Relaxed structures from a DFT study of a C dangling bond (backed by three C) near the interface of SiO2 on diamond(111)

They can include metastable forms and reference structures, such as a clean host or a free molecule. Learned potentials proposed many of the starting structures, and made any amorphous part.

A reaction's end (C200H5O66Si24, net moment 1 μB), relaxed in HSE06:
295
Lattice="10.0686 0 0 1.2586 10.8996 0 0.5318 0.5294 20.6019" pbc="T T T"
C 0.133 0.124 0.714
C 2.661 0.123 0.732
C 5.164 0.108 0.683
C 7.683 0.119 0.708
C 1.385 2.31 0.728
C 3.904 2.311 0.694
C 6.424 2.301 0.702
C 2.635 4.501 0.747
C 5.161 4.494 0.718
C 7.687 4.477 0.717
C 1.373 6.655 0.702
C 3.894 6.683 0.745
C 6.418 6.675 0.736
C 2.656 8.849 0.706
C 7.671 8.831 0.727
C 10.192 8.832 0.694
C 8.956 2.3 0.751
C 8.924 6.639 0.755
C 5.162 8.842 0.759
C 10.196 4.481 0.888
C 2.65 1.579 1.232
C 5.163 1.573 1.187
C 7.683 1.571 1.236
C 10.204 1.575 1.241
C 3.905 3.764 1.233
C 6.419 3.757 1.225
C 2.635 5.947 1.233
C 7.671 5.928 1.239
C 1.388 8.115 1.206
C 8.933 8.108 1.236
C 2.65 10.298 1.249
C 5.17 10.291 1.236
C 7.68 10.292 1.237
C 10.199 10.29 1.207
C 1.381 3.762 1.263
C 8.944 3.757 1.262
C 5.158 5.944 1.26
C 10.193 5.927 1.26
C 3.905 8.127 1.25
C 6.415 8.119 1.254
C 2.65 1.579 2.773
C 5.163 1.575 2.751
C 7.679 1.572 2.771
C 10.203 1.575 2.777
C 1.392 3.754 2.8
C 3.906 3.758 2.773
C 6.419 3.756 2.77
C 8.932 3.753 2.798
C 2.639 5.943 2.776
C 5.16 5.938 2.786
C 7.674 5.931 2.779
C 10.199 5.942 2.797
C 1.388 8.117 2.761
C 3.9 8.122 2.781
C 6.423 8.117 2.783
C 8.938 8.116 2.774
C 2.649 10.297 2.778
C 5.169 10.302 2.774
C 7.68 10.296 2.772
C 10.198 10.291 2.758
C 6.42 0.85 3.278
C 8.939 0.846 3.278
C 1.391 0.851 3.288
C 3.908 0.853 3.281
C 2.651 3.03 3.295
C 5.162 3.028 3.278
C 7.675 3.026 3.29
C 10.197 3.027 3.299
C 1.388 5.213 3.3
C 3.901 5.212 3.287
C 6.418 5.208 3.291
C 8.935 5.21 3.297
C 2.643 7.394 3.287
C 5.161 7.393 3.293
C 7.679 7.388 3.289
C 10.199 7.395 3.289
C 1.387 9.569 3.277
C 3.907 9.574 3.289
C 6.423 9.572 3.289
C 8.94 9.57 3.281
C 8.939 0.847 4.816
C 1.39 0.851 4.822
C 3.907 0.854 4.822
C 6.42 0.851 4.818
C 2.65 3.03 4.83
C 5.162 3.028 4.821
C 7.676 3.027 4.824
C 10.197 3.027 4.829
C 1.39 5.212 4.831
C 3.902 5.21 4.823
C 6.42 5.209 4.824
C 8.938 5.211 4.826
C 2.645 7.392 4.822
C 5.162 7.392 4.825
C 7.682 7.39 4.822
C 10.2 7.394 4.825
C 1.388 9.57 4.816
C 3.907 9.574 4.823
C 6.424 9.573 4.821
C 8.941 9.571 4.819
C 1.389 2.303 5.338
C 3.905 2.305 5.341
C 6.419 2.301 5.335
C 8.936 2.299 5.333
C 2.648 4.485 5.341
C 5.16 4.482 5.333
C 7.678 4.483 5.333
C 10.199 4.484 5.335
C 1.39 6.667 5.339
C 3.903 6.663 5.335
C 6.421 6.665 5.333
C 8.94 6.664 5.334
C 2.645 8.845 5.33
C 5.165 8.846 5.333
C 7.683 8.846 5.33
C 10.201 8.845 5.333
C 3.907 11.027 5.334
C 6.423 11.026 5.333
C 8.938 11.023 5.33
C 11.456 11.023 5.328
C 1.388 2.303 6.874
C 3.903 2.306 6.883
C 6.419 2.301 6.873
C 8.937 2.299 6.869
C 2.648 4.486 6.879
C 5.161 4.483 6.87
C 7.68 4.484 6.862
C 10.199 4.485 6.864
C 1.392 6.666 6.875
C 3.905 6.663 6.871
C 6.425 6.666 6.867
C 8.942 6.663 6.865
C 2.647 8.845 6.864
C 5.167 8.847 6.864
C 7.684 8.848 6.864
C 10.203 8.844 6.87
C 3.905 11.027 6.87
C 6.422 11.027 6.868
C 8.938 11.023 6.87
C 11.457 11.023 6.863
C 2.642 1.579 7.395
C 5.161 1.578 7.389
C 7.677 1.572 7.389
C 10.197 1.574 7.381
C 1.389 3.759 7.379
C 3.903 3.761 7.398
C 6.421 3.758 7.373
C 8.938 3.755 7.366
C 2.647 5.94 7.396
C 5.168 5.935 7.38
C 7.679 5.939 7.375
C 10.203 5.938 7.378
C 1.395 8.116 7.39
C 3.904 8.118 7.368
C 6.431 8.125 7.377
C 8.943 8.117 7.371
C 2.644 10.3 7.375
C 5.167 10.3 7.375
C 7.678 10.3 7.383
C 10.2 10.297 7.378
C 2.638 1.578 8.944
C 5.157 1.579 8.93
C 7.678 1.575 8.937
C 10.194 1.576 8.92
C 1.385 3.76 8.907
C 3.903 3.762 8.949
C 6.425 3.759 8.901
C 8.939 3.763 8.887
C 2.646 5.941 8.947
C 5.175 5.94 8.918
C 7.69 5.935 8.91
C 10.196 5.934 8.912
C 1.397 8.113 8.942
C 3.911 8.129 8.89
C 6.435 8.126 8.915
C 8.944 8.114 8.896
C 2.652 10.293 8.906
C 5.156 10.296 8.904
C 7.678 10.3 8.926
C 10.199 10.295 8.912
C 1.383 0.841 9.448
C 3.887 0.847 9.434
C 8.934 0.849 9.439
C 5.161 3.032 9.438
C 7.695 3.034 9.411
C 10.183 3.033 9.407
C 1.377 5.214 9.445
C 6.438 5.214 9.434
C 8.941 5.208 9.392
C 5.182 7.412 9.385
C 7.689 7.382 9.429
C 10.204 7.379 9.43
C 1.396 9.563 9.431
C 3.907 9.571 9.39
C 6.414 9.576 9.445
C 8.94 9.573 9.413
C 6.415 0.853 9.458
C 2.638 3.034 9.459
C 3.912 5.219 9.453
C 2.666 7.402 9.456
H 8.94 5.198 10.476
H 3.906 9.565 10.473
O 3.828 0.825 10.83
O 8.919 0.841 10.838
O 5.163 3.029 10.844
O 7.75 3.053 10.803
O 10.131 3.051 10.799
O 7.711 7.342 10.838
O 10.204 7.336 10.835
O 5.228 7.477 10.758
O 1.432 9.534 10.836
O 8.942 9.581 10.81
O 1.391 0.803 10.867
O 6.397 0.855 10.875
O 2.622 3.041 10.869
O 1.322 5.219 10.861
O 3.933 5.24 10.868
O 6.489 5.207 10.856
O 2.719 7.456 10.879
O 6.368 9.579 10.866
Si 1.319 3.739 11.505
Si 6.47 3.712 11.478
Si 4.031 6.73 11.482
Si 8.963 8.125 11.472
Si 11.418 10.989 11.517
Si 6.356 11.053 11.538
O 4.462 6.829 13.011
O 9.016 8.331 13.046
O 6.581 3.566 13.055
O 1.078 3.652 13.074
O 11.322 10.894 13.107
O 6.202 11.109 13.141
O 7.201 6.814 14.015
Si 5.585 6.575 14.15
Si 8.473 7.763 14.443
Si 5.893 3.623 14.511
O 4.803 2.428 14.648
Si 0.879 3.293 14.631
O 5.222 5.076 14.629
Si 4.896 0.798 14.666
Si 11.49 11.119 14.699
O 0.766 1.706 14.89
O 9.749 7.025 15.128
O 9.569 3.881 15.244
O 6.335 0.565 15.331
O 2.207 3.933 15.299
O 5.226 7.633 15.286
O 2.538 10.117 15.299
O 8.148 8.967 15.486
O 10.104 10.836 15.496
O 7.028 3.617 15.646
O 4.997 10.979 15.56
Si 8.615 10.439 16.01
Si 8.39 4.124 16.326
O 3.349 6.21 16.428
Si 3.756 10.261 16.351
Si 2.459 4.878 16.581
Si 9.89 6.514 16.659
Si 4.488 7.324 16.668
O 8.491 5.68 16.832
O 11.068 5.459 16.888
O 4.003 8.811 17.045
O 8.432 10.6 17.619
O 8.457 3.284 17.699
O 3.075 3.867 17.689
O 5.557 6.69 17.703
O 10.274 7.743 17.667
O 3.288 11.11 17.654
H 10.642 4.754 18.761
Si 10.623 7.846 19.246
Si 8.255 10.767 19.211
Si 3.209 10.885 19.244
Si 8.284 3.501 19.271
Si 3.158 3.628 19.267
Si 5.671 6.539 19.285
H 10.665 5.008 19.456
O 3.24 0.643 19.935
O 5.686 0.575 19.862
O 8.225 0.644 19.903
O 0.666 0.663 19.917
O 6.964 2.823 19.898
O 1.896 2.874 19.924
O 4.432 2.863 19.885
O 5.686 5.049 19.901
O 8.256 4.991 19.908
O 1.862 7.139 19.886
O 6.94 7.259 19.936
O 8.172 9.326 19.924
O 10.705 9.337 19.871
O 3.238 9.395 19.89
O 9.544 2.831 19.973
O 3.122 5.072 19.959
O 9.424 7.098 19.977
O 4.419 7.274 19.954
H 5.696 9.368 20.277

A reaction's end (C200H5O66Si24, net moment 1 μB), relaxed in HSE06:
295
Lattice="10.0686 0 0 1.2586 10.8996 0 0.5318 0.5294 20.6019" pbc="T T T"
C 0.134 0.124 0.715
C 2.662 0.122 0.732
C 5.165 0.106 0.683
C 7.683 0.118 0.708
C 1.388 2.312 0.732
C 3.906 2.309 0.696
C 6.424 2.3 0.704
C 2.635 4.499 0.748
C 5.162 4.493 0.716
C 7.69 4.473 0.718
C 1.371 6.654 0.702
C 3.894 6.682 0.745
C 6.419 6.673 0.734
C 2.657 8.849 0.705
C 7.672 8.83 0.726
C 10.193 8.833 0.695
C 8.956 2.3 0.756
C 10.197 4.48 0.783
C 8.927 6.638 0.756
C 5.163 8.841 0.758
C 2.652 1.578 1.232
C 5.164 1.571 1.189
C 7.683 1.57 1.237
C 10.205 1.575 1.241
C 3.906 3.763 1.231
C 6.42 3.756 1.223
C 2.636 5.946 1.232
C 7.672 5.927 1.237
C 1.389 8.115 1.204
C 3.906 8.126 1.249
C 8.933 8.108 1.235
C 2.651 10.297 1.248
C 5.17 10.29 1.236
C 7.681 10.291 1.237
C 10.199 10.29 1.207
C 1.381 3.762 1.27
C 8.946 3.756 1.268
C 5.159 5.943 1.258
C 10.194 5.925 1.266
C 6.416 8.118 1.252
C 2.651 1.579 2.773
C 5.163 1.574 2.752
C 7.68 1.572 2.771
C 10.204 1.574 2.777
C 1.391 3.755 2.793
C 3.907 3.757 2.771
C 6.42 3.755 2.768
C 8.936 3.754 2.791
C 2.639 5.942 2.774
C 5.161 5.937 2.784
C 7.675 5.929 2.777
C 10.2 5.938 2.789
C 1.389 8.116 2.76
C 3.9 8.121 2.78
C 6.424 8.115 2.782
C 8.94 8.115 2.773
C 2.649 10.296 2.777
C 5.17 10.301 2.773
C 7.681 10.295 2.771
C 10.199 10.291 2.758
C 6.421 0.849 3.278
C 8.94 0.845 3.278
C 1.392 0.851 3.287
C 3.909 0.852 3.281
C 2.65 3.03 3.292
C 5.163 3.027 3.277
C 7.677 3.026 3.288
C 10.198 3.027 3.297
C 1.388 5.211 3.298
C 3.901 5.211 3.286
C 6.419 5.207 3.289
C 8.937 5.208 3.295
C 2.644 7.393 3.286
C 5.162 7.392 3.291
C 7.68 7.387 3.287
C 10.2 7.391 3.286
C 1.388 9.568 3.277
C 3.908 9.573 3.289
C 6.424 9.571 3.288
C 8.941 9.568 3.28
C 6.421 0.85 4.817
C 8.939 0.846 4.816
C 1.391 0.851 4.822
C 3.908 0.853 4.821
C 2.65 3.03 4.828
C 5.163 3.027 4.82
C 7.678 3.026 4.822
C 10.198 3.027 4.828
C 1.391 5.211 4.829
C 3.903 5.21 4.822
C 6.42 5.208 4.823
C 8.939 5.21 4.824
C 2.645 7.391 4.821
C 5.163 7.391 4.824
C 7.683 7.389 4.821
C 10.201 7.392 4.822
C 1.388 9.569 4.815
C 3.907 9.573 4.823
C 6.425 9.572 4.821
C 8.942 9.57 4.818
C 1.389 2.302 5.337
C 3.905 2.304 5.34
C 6.421 2.3 5.334
C 8.937 2.298 5.333
C 2.648 4.485 5.34
C 5.161 4.481 5.332
C 7.679 4.482 5.331
C 10.199 4.483 5.334
C 1.391 6.665 5.338
C 3.904 6.662 5.333
C 6.422 6.664 5.332
C 8.941 6.663 5.332
C 2.646 8.844 5.33
C 5.166 8.845 5.332
C 7.684 8.845 5.33
C 10.202 8.843 5.332
C 3.907 11.027 5.334
C 6.424 11.025 5.332
C 8.939 11.022 5.33
C 11.457 11.022 5.328
C 1.388 2.303 6.873
C 3.903 2.305 6.882
C 6.42 2.3 6.872
C 8.937 2.299 6.868
C 2.649 4.486 6.878
C 5.162 4.482 6.869
C 7.681 4.483 6.861
C 10.2 4.484 6.864
C 1.392 6.665 6.874
C 3.906 6.662 6.87
C 6.426 6.665 6.866
C 8.943 6.662 6.864
C 2.647 8.844 6.864
C 5.168 8.846 6.863
C 7.685 8.846 6.864
C 10.204 8.842 6.869
C 3.906 11.026 6.87
C 6.423 11.026 6.868
C 8.939 11.022 6.87
C 11.457 11.022 6.863
C 2.642 1.578 7.394
C 5.162 1.577 7.388
C 7.678 1.572 7.389
C 10.197 1.573 7.381
C 1.389 3.758 7.378
C 3.903 3.76 7.397
C 6.422 3.757 7.372
C 8.939 3.754 7.366
C 2.648 5.939 7.395
C 5.168 5.934 7.379
C 7.68 5.938 7.374
C 10.204 5.937 7.377
C 1.395 8.115 7.39
C 3.905 8.117 7.367
C 6.432 8.124 7.376
C 8.944 8.116 7.37
C 2.645 10.299 7.374
C 5.167 10.299 7.374
C 7.679 10.299 7.383
C 10.201 10.296 7.378
C 2.638 1.578 8.943
C 5.157 1.578 8.929
C 7.678 1.574 8.937
C 10.194 1.575 8.92
C 1.386 3.759 8.907
C 3.903 3.761 8.949
C 6.425 3.758 8.9
C 8.94 3.763 8.888
C 2.647 5.94 8.946
C 5.175 5.939 8.916
C 7.69 5.934 8.909
C 10.197 5.933 8.911
C 1.398 8.112 8.941
C 3.911 8.128 8.889
C 6.436 8.125 8.915
C 8.945 8.113 8.896
C 2.653 10.292 8.906
C 5.157 10.295 8.903
C 7.679 10.299 8.927
C 10.2 10.294 8.914
C 1.383 0.841 9.448
C 3.888 0.847 9.433
C 8.934 0.848 9.439
C 5.161 3.031 9.437
C 7.696 3.033 9.411
C 10.184 3.032 9.407
C 1.378 5.213 9.445
C 6.438 5.213 9.433
C 8.942 5.207 9.391
C 5.183 7.411 9.384
C 7.69 7.381 9.428
C 10.206 7.378 9.429
C 1.397 9.562 9.432
C 3.908 9.57 9.389
C 6.414 9.575 9.445
C 8.941 9.571 9.416
C 6.416 0.852 9.458
C 2.638 3.033 9.459
C 3.912 5.218 9.452
C 2.667 7.401 9.455
H 8.94 5.198 10.476
H 3.907 9.564 10.473
O 3.828 0.824 10.83
O 8.919 0.841 10.838
O 5.162 3.028 10.842
O 7.749 3.053 10.804
O 10.131 3.051 10.8
O 7.712 7.339 10.838
O 10.207 7.333 10.834
O 5.229 7.476 10.757
O 1.433 9.535 10.838
O 8.943 9.576 10.815
O 1.391 0.804 10.866
O 6.397 0.854 10.876
O 2.622 3.041 10.87
O 1.323 5.219 10.86
O 3.934 5.239 10.868
O 6.488 5.208 10.854
O 2.72 7.455 10.878
O 6.368 9.578 10.866
Si 1.319 3.74 11.507
Si 6.468 3.713 11.477
Si 4.032 6.73 11.481
Si 8.966 8.118 11.475
Si 11.419 10.991 11.517
Si 6.356 11.052 11.537
O 4.465 6.83 13.009
O 6.571 3.574 13.054
O 1.075 3.659 13.078
O 9.027 8.301 13.052
O 11.325 10.905 13.108
O 6.201 11.107 13.14
O 7.196 6.808 14.034
Si 5.578 6.575 14.157
Si 5.879 3.626 14.51
Si 8.48 7.745 14.454
O 4.796 2.426 14.646
Si 0.864 3.312 14.636
O 5.204 5.077 14.634
Si 4.895 0.796 14.665
Si 11.489 11.133 14.7
O 0.758 1.724 14.896
O 9.746 6.994 15.152
O 6.332 0.559 15.329
O 9.557 3.9 15.255
O 2.171 3.978 15.317
O 5.208 7.633 15.288
O 2.536 10.131 15.3
O 8.165 8.961 15.486
O 10.104 10.845 15.495
O 7.015 3.623 15.642
O 4.996 10.981 15.561
Si 8.617 10.438 16.01
Si 8.371 4.122 16.335
O 3.317 6.23 16.445
Si 3.754 10.269 16.352
Si 2.439 4.892 16.616
Si 9.876 6.505 16.693
Si 4.473 7.329 16.673
O 8.475 5.671 16.863
O 11.054 5.459 17.002
O 3.999 8.821 17.05
O 8.431 10.6 17.618
O 8.419 3.257 17.694
O 3.093 3.865 17.688
O 5.546 6.689 17.701
O 10.256 7.76 17.67
O 3.287 11.12 17.655
H 10.536 4.373 18.757
Si 10.62 7.854 19.247
Si 8.256 10.767 19.21
Si 3.209 10.886 19.244
Si 8.28 3.495 19.266
Si 3.167 3.624 19.267
Si 5.67 6.539 19.283
O 3.24 0.644 19.935
O 5.686 0.573 19.862
O 8.225 0.644 19.903
O 0.667 0.665 19.917
O 6.963 2.822 19.901
O 1.897 2.881 19.923
O 4.436 2.859 19.887
O 5.688 5.048 19.898
O 8.27 4.987 19.904
O 1.857 7.136 19.881
O 6.94 7.257 19.932
O 8.175 9.325 19.923
O 10.707 9.341 19.872
O 3.238 9.395 19.888
O 9.542 2.826 19.974
O 3.118 5.07 19.957
O 9.427 7.095 19.975
O 4.418 7.273 19.953
H 10.729 5.009 20.297
H 5.696 9.367 20.275

A reaction's end (C200H3O66Si24, net moment 1 μB), relaxed in HSE06:
293
Lattice="10.0686 0 0 1.2586 10.8996 0 0.5318 0.5294 20.6019" pbc="T T T"
C 0.136 0.128 0.711
C 2.664 0.126 0.729
C 5.168 0.11 0.678
C 7.687 0.122 0.703
C 1.388 2.316 0.723
C 3.908 2.312 0.692
C 6.428 2.304 0.697
C 8.963 2.307 0.743
C 2.637 4.504 0.741
C 5.164 4.497 0.712
C 7.694 4.479 0.707
C 8.928 6.64 0.749
C 1.375 6.656 0.696
C 3.896 6.686 0.743
C 6.42 6.677 0.726
C 7.674 8.833 0.722
C 10.196 8.835 0.69
C 2.659 8.853 0.701
C 5.165 8.845 0.754
C 10.2 4.484 0.875
C 2.653 1.582 1.228
C 5.167 1.575 1.183
C 7.688 1.575 1.229
C 10.208 1.579 1.236
C 3.908 3.766 1.228
C 6.424 3.76 1.216
C 2.638 5.949 1.229
C 7.674 5.93 1.23
C 1.392 8.117 1.201
C 3.908 8.13 1.246
C 6.418 8.121 1.246
C 8.936 8.11 1.231
C 2.653 10.301 1.245
C 5.173 10.294 1.232
C 7.684 10.295 1.232
C 10.202 10.293 1.203
C 1.384 3.766 1.258
C 8.95 3.761 1.254
C 5.162 5.946 1.254
C 10.197 5.928 1.253
C 5.167 1.577 2.747
C 2.653 1.582 2.769
C 7.683 1.575 2.765
C 10.206 1.577 2.772
C 1.396 3.757 2.796
C 3.909 3.76 2.768
C 6.423 3.758 2.763
C 8.936 3.756 2.792
C 2.642 5.945 2.771
C 5.164 5.941 2.781
C 7.677 5.933 2.772
C 10.202 5.944 2.792
C 1.391 8.119 2.757
C 3.902 8.124 2.777
C 6.427 8.118 2.777
C 8.942 8.118 2.769
C 2.652 10.3 2.774
C 5.173 10.305 2.77
C 7.684 10.299 2.767
C 10.201 10.293 2.754
C 8.943 0.848 3.274
C 1.394 0.854 3.284
C 3.912 0.856 3.277
C 6.424 0.852 3.273
C 2.654 3.032 3.29
C 5.166 3.03 3.272
C 7.679 3.029 3.285
C 10.201 3.03 3.294
C 1.391 5.215 3.296
C 3.904 5.214 3.282
C 6.421 5.21 3.285
C 8.939 5.212 3.292
C 2.646 7.396 3.283
C 5.164 7.395 3.288
C 7.682 7.39 3.283
C 10.202 7.397 3.284
C 1.39 9.571 3.273
C 3.91 9.576 3.286
C 6.426 9.574 3.284
C 8.944 9.572 3.277
C 8.942 0.849 4.813
C 1.393 0.853 4.819
C 3.91 0.856 4.818
C 6.424 0.853 4.814
C 2.653 3.032 4.827
C 5.166 3.03 4.817
C 7.679 3.029 4.82
C 10.2 3.029 4.825
C 1.393 5.214 4.827
C 3.906 5.212 4.819
C 6.423 5.211 4.819
C 8.94 5.213 4.822
C 2.648 7.394 4.819
C 5.166 7.393 4.82
C 7.685 7.392 4.818
C 10.203 7.396 4.821
C 1.391 9.572 4.813
C 3.91 9.576 4.82
C 6.427 9.574 4.817
C 8.944 9.573 4.816
C 1.392 2.305 5.335
C 3.908 2.307 5.337
C 6.423 2.303 5.331
C 8.939 2.3 5.33
C 2.651 4.487 5.338
C 5.163 4.484 5.329
C 7.681 4.485 5.329
C 10.201 4.486 5.331
C 1.393 6.668 5.335
C 3.906 6.665 5.331
C 6.424 6.667 5.329
C 8.943 6.666 5.33
C 2.648 8.847 5.327
C 5.169 8.848 5.329
C 7.686 8.848 5.327
C 10.204 8.847 5.33
C 3.909 11.029 5.331
C 6.427 11.028 5.329
C 8.941 11.025 5.328
C 11.459 11.025 5.326
C 1.39 2.305 6.871
C 3.906 2.307 6.88
C 6.422 2.303 6.87
C 8.939 2.301 6.866
C 2.651 4.488 6.876
C 5.164 4.484 6.867
C 7.682 4.486 6.859
C 10.201 4.486 6.862
C 1.394 6.667 6.872
C 3.908 6.664 6.867
C 6.428 6.668 6.863
C 8.945 6.665 6.862
C 2.65 8.847 6.861
C 5.17 8.848 6.86
C 7.687 8.849 6.862
C 10.206 8.845 6.868
C 3.908 11.028 6.867
C 6.426 11.028 6.866
C 8.941 11.024 6.869
C 11.459 11.025 6.861
C 2.644 1.58 7.392
C 5.164 1.579 7.386
C 7.679 1.574 7.387
C 10.199 1.575 7.379
C 1.391 3.76 7.376
C 3.905 3.762 7.394
C 6.424 3.759 7.371
C 8.941 3.756 7.364
C 2.65 5.942 7.392
C 5.17 5.936 7.376
C 7.682 5.94 7.372
C 10.206 5.94 7.375
C 1.398 8.118 7.388
C 3.907 8.119 7.365
C 6.434 8.126 7.374
C 8.946 8.118 7.369
C 2.647 10.301 7.372
C 5.17 10.301 7.372
C 7.682 10.301 7.382
C 10.202 10.298 7.378
C 2.64 1.58 8.941
C 5.159 1.58 8.927
C 7.68 1.576 8.937
C 10.196 1.577 8.918
C 1.387 3.761 8.905
C 3.905 3.763 8.946
C 6.427 3.76 8.899
C 8.941 3.764 8.887
C 2.649 5.942 8.944
C 5.177 5.941 8.913
C 7.692 5.935 8.907
C 10.199 5.934 8.908
C 1.401 8.114 8.94
C 3.913 8.13 8.886
C 6.438 8.126 8.912
C 8.947 8.115 8.896
C 2.655 10.294 8.904
C 5.159 10.297 8.901
C 7.681 10.3 8.928
C 10.201 10.295 8.914
C 1.385 0.843 9.445
C 3.89 0.848 9.43
C 8.936 0.85 9.438
C 5.163 3.033 9.435
C 7.697 3.035 9.412
C 10.185 3.034 9.406
C 1.38 5.215 9.442
C 3.914 5.219 9.448
C 6.439 5.215 9.431
C 8.944 5.209 9.389
C 5.185 7.413 9.382
C 7.691 7.382 9.427
C 10.208 7.379 9.428
C 1.4 9.564 9.431
C 3.91 9.572 9.387
C 6.416 9.576 9.442
C 8.943 9.571 9.419
C 6.417 0.853 9.457
C 2.64 3.035 9.457
C 2.67 7.403 9.454
H 8.942 5.2 10.473
H 3.91 9.566 10.47
O 3.83 0.825 10.827
O 8.919 0.843 10.837
O 5.163 3.029 10.84
O 7.747 3.056 10.806
O 10.132 3.053 10.798
O 7.713 7.338 10.836
O 10.21 7.333 10.832
O 5.231 7.477 10.754
O 1.436 9.538 10.838
O 8.945 9.572 10.821
O 1.393 0.807 10.864
O 6.398 0.854 10.875
O 2.622 3.043 10.868
O 1.325 5.221 10.857
O 3.936 5.239 10.863
O 6.489 5.21 10.852
O 2.724 7.456 10.877
O 6.369 9.578 10.862
Si 1.32 3.742 11.506
Si 6.465 3.717 11.479
Si 4.036 6.728 11.479
Si 8.968 8.11 11.48
Si 11.421 10.995 11.516
Si 6.356 11.051 11.534
O 4.472 6.814 13.005
O 6.555 3.586 13.06
O 1.075 3.665 13.077
O 9.03 8.257 13.062
O 11.326 10.918 13.107
O 6.195 11.098 13.136
O 7.18 6.803 14.077
Si 5.56 6.564 14.177
Si 5.859 3.619 14.517
Si 8.489 7.717 14.475
O 4.782 2.413 14.641
Si 0.833 3.334 14.635
Si 4.888 0.784 14.662
O 5.182 5.068 14.658
Si 11.483 11.149 14.7
O 0.737 1.746 14.901
O 9.514 3.922 15.227
O 9.75 6.955 15.18
O 6.326 0.543 15.322
O 2.113 4.025 15.337
O 5.142 7.615 15.296
O 2.53 10.148 15.299
O 8.185 8.947 15.493
O 10.099 10.854 15.491
O 4.994 10.968 15.56
O 6.988 3.6 15.658
Si 8.618 10.432 16.007
Si 8.345 4.124 16.331
Si 3.746 10.272 16.355
O 3.218 6.257 16.497
Si 2.372 4.893 16.669
Si 9.85 6.471 16.732
Si 4.415 7.324 16.688
O 8.422 5.676 16.864
O 10.971 5.377 17.134
O 3.973 8.826 17.061
O 8.432 10.601 17.615
O 8.452 3.269 17.691
O 3.085 3.855 17.688
O 5.503 6.675 17.697
O 10.259 7.749 17.669
O 3.287 11.133 17.654
Si 10.626 7.849 19.245
Si 8.259 10.77 19.206
Si 3.21 10.892 19.241
Si 8.291 3.501 19.262
Si 3.164 3.626 19.267
Si 5.662 6.538 19.277
O 3.242 0.649 19.932
O 5.69 0.577 19.858
O 8.229 0.647 19.897
O 0.668 0.669 19.914
O 6.971 2.827 19.893
O 1.893 2.888 19.918
O 4.437 2.862 19.884
O 5.689 5.05 19.895
O 8.277 4.994 19.893
O 1.863 7.136 19.878
O 6.936 7.26 19.922
O 8.177 9.328 19.919
O 10.71 9.34 19.868
O 3.24 9.401 19.885
O 9.561 2.848 19.962
O 3.122 5.073 19.951
O 9.428 7.098 19.971
O 4.416 7.277 19.953
H 5.697 9.371 20.271
